Relaxed crystal structures

Cu7Mn11O24 (P1), relaxed in r2SCAN:
{"group": "P1", "cell": {"a": 5.944, "b": 8.162, "c": 10.045, "alpha": 65.8, "beta": 75.77, "gamma": 90.61}, "sites": [["Cu", "1a", 0, 0, 0], ["Cu", "1a", 0.0873, 0.9605, 0.3233], ["Cu", "1a", 0.2429, 0.3653, 1.0014], ["Cu", "1a", 0.4072, 0.2936, 0.6668], ["Cu", "1a", 0.6033, 0.707, 0.3355], ["Cu", "1a", 0.7586, 0.6301, 0.999], ["Cu", "1a", 0.9065, 0.0444, 0.6694], ["Mn", "1a", 0.0125, 0.5035, 0.4977], ["Mn", "1a", 0.157, 0.6641, 0.6726], ["Mn", "1a", 0.185, 0.6682, 0.1609], ["Mn", "1a", 0.3266, 0.8313, 0.8351], ["Mn", "1a", 0.3444, 0.3378, 0.3293], ["Mn", "1a", 0.4881, 0.9986, 0.5017], ["Mn", "1a", 0.5016, 1.0011, -0.0021], ["Mn", "1a", 0.6599, 0.6641, 0.6671], ["Mn", "1a", 0.6664, 0.1652, 0.1671], ["Mn", "1a", 0.8238, 0.3331, 0.8366], ["Mn", "1a", 0.8421, 0.334, 0.3286], ["O", "1a", 0.0103, 0.729, 0.5119], ["O", "1a", 0.0263, 0.2739, 0.4747], ["O", "1a", 0.0463, 0.7536, -0.0037], ["O", "1a", 0.1256, 0.4219, 0.6815], ["O", "1a", 0.1886, 0.429, 0.1752], ["O", "1a", 0.1683, 0.8934, 0.6808], ["O", "1a", 0.1956, 0.9127, 0.1421], ["O", "1a", 0.3367, 0.5722, 0.3201], ["O", "1a", 0.3154, 0.6025, 0.8253], ["O", "1a", 0.3558, 0.0577, 0.8401], ["O", "1a", 0.3647, 0.1028, 0.3263], ["O", "1a", 0.4795, 0.7628, 0.9996], ["O", "1a", 0.4672, 0.7435, 0.5263], ["O", "1a", 0.4978, 0.2452, 0.4837], ["O", "1a", 0.5254, 0.2401, -0.0048], ["O", "1a", 0.6237, 0.8986, 0.6723], ["O", "1a", 0.6547, 0.3952, 0.185], ["O", "1a", 0.6423, 0.9421, 0.1597], ["O", "1a", 0.68, 0.4264, 0.6759], ["O", "1a", 0.8103, 0.0903, 0.8541], ["O", "1a", 0.8157, 0.098, 0.3222], ["O", "1a", 0.8457, 0.5805, 0.8141], ["O", "1a", 0.8899, 0.5837, 0.3172], ["O", "1a", 0.9499, 0.2454, 1.008]]}

Y6MoO12 (R-3), no spin, relaxed in r2SCAN:
{"group": "R-3", "cell": {"a": 9.751, "c": 9.327}, "sites": [["Y", "18f", 0.0424, 0.2551, 0.6439], ["Mo", "3a", 0, 0, 0], ["O", "18f", 0.032, 0.2235, 0.4003], ["O", "18f", 0.0381, 0.1828, 0.888]]}
